Relaxed crystal structures

Sc5O2 (C2/c), relaxed in r2SCAN:
{"group": "C2/c", "cell": {"a": 14.182, "b": 5.508, "c": 6.204, "beta": 105.04}, "sites": [["Sc", "4e", 0, 0.0914, 0.25], ["Sc", "8f", 0.1009, 0.4248, 0.9703], ["Sc", "8f", 0.2021, 0.0725, 0.6399], ["O", "8f", 0.1529, 0.2435, 0.3087]]}

CsSc3O5 (P-6m2), relaxed in r2SCAN:
{"group": "P-6m2", "cell": {"a": 3.377, "c": 12.799}, "sites": [["Cs", "1a", 0, 0, 0], ["Sc", "1b", 0, 0, 0.5], ["Sc", "2h", "1/3", "2/3", 0.2612], ["O", "1d", "1/3", "2/3", 0.5], ["O", "2g", 0, 0, 0.336], ["O", "2i", "2/3", "1/3", 0.1797]]}

CsSc3O5 (Pnma), relaxed in r2SCAN:
{"group": "Pnma", "cell": {"a": 10.019, "b": 3.24, "c": 15.981}, "sites": [["Cs", "4c", 0.0335, 0.25, 0.116], ["Sc", "4c", 0.0969, 0.25, 0.6644], ["Sc", "4c", 0.188, 0.25, 0.3171], ["Sc", "4c", 0.3556, 0.25, 0.9888], ["O", "4c", 0.0236, 0.25, 0.4191], ["O", "4c", 0.2123, 0.25, 0.5543], ["O", "4c", 0.2333, 0.25, 0.8896], ["O", "4c", 0.3208, 0.25, 0.2201], ["O", "4c", 0.4241, 0.25, 0.7704]]}

KSc3O5 (P-6m2), relaxed in r2SCAN:
{"group": "P-6m2", "cell": {"a": 3.335, "c": 12.203}, "sites": [["K", "1a", 0, 0, 0], ["Sc", "1b", 0, 0, 0.5], ["Sc", "2h", "1/3", "2/3", 0.2471], ["O", "1d", "1/3", "2/3", 0.5], ["O", "2g", 0, 0, 0.3272], ["O", "2i", "2/3", "1/3", 0.1602]]}

Sc2O3 (R-3m), relaxed in r2SCAN:
{"group": "R-3m", "cell": {"a": 3.21, "c": 22.036}, "sites": [["Sc", "6c", 0, 0, 0.3979], ["O", "3a", 0, 0, 0], ["O", "6c", 0, 0, 0.2354]]}

CsSc3O5 (Pmmm), relaxed in r2SCAN:
{"group": "Pmmm", "cell": {"a": 4.129, "b": 3.257, "c": 9.88}, "sites": [["Sc", "1a", 0, 0, 0], ["O", "1b", 0.5, 0, 0], ["Sc", "2t", 0.5, 0.5, 0.1937], ["O", "2r", 0, 0.5, 0.138], ["O", "2s", 0.5, 0, 0.3062], ["Cs", "1g", 0, 0.5, 0.5]]}

CsSc3O5 (Amm2), relaxed in r2SCAN:
{"group": "Amm2", "cell": {"a": 3.259, "b": 4.13, "c": 20.768}, "sites": [["Sc", "2a", 0, 0, 0], ["O", "2a", 0, 0, 0.5025], ["Sc", "2b", 0.5, 0, 0.5912], ["Sc", "2b", 0.5, 0, 0.4065], ["O", "2b", 0.5, 0, 0.0668], ["O", "2b", 0.5, 0, 0.9358], ["O", "2a", 0, 0, 0.6466], ["O", "2a", 0, 0, 0.3542], ["Cs", "2b", 0.5, 0, 0.2314]]}

CsSc3O5 (Cmcm), relaxed in r2SCAN:
{"group": "Cmcm", "cell": {"a": 4.167, "b": 20.938, "c": 6.403}, "sites": [["Cs", "4c", 0, 0.2251, 0.25], ["Sc", "4a", 0, 0, 0], ["Sc", "4c", 0, 0.4066, 0.25], ["Sc", "4c", 0, 0.5889, 0.25], ["O", "4b", 0, 0.5, 0], ["O", "4c", 0, 0.0654, 0.25], ["O", "4c", 0, 0.9346, 0.25], ["O", "8f", 0, 0.3546, 0.5047]]}

TlSc3O5 (Cmcm), relaxed in r2SCAN:
{"group": "Cmcm", "cell": {"a": 4.127, "b": 20.033, "c": 6.403}, "sites": [["Tl", "4c", 0, 0.2289, 0.25], ["Sc", "4a", 0, 0, 0], ["Sc", "4c", 0, 0.4022, 0.25], ["Sc", "4c", 0, 0.5949, 0.25], ["O", "4b", 0, 0.5, 0], ["O", "4c", 0, 0.0685, 0.25], ["O", "4c", 0, 0.9317, 0.25], ["O", "8f", 0, 0.347, 0.503]]}

Sc2O2Te (I4/mmm), relaxed in r2SCAN:
{"group": "I4/mmm", "cell": {"a": 3.712, "c": 11.776}, "sites": [["Te", "2a", 0, 0, 0], ["Sc", "4e", 0, 0, 0.3325], ["O", "4d", 0, 0.5, 0.25]]}
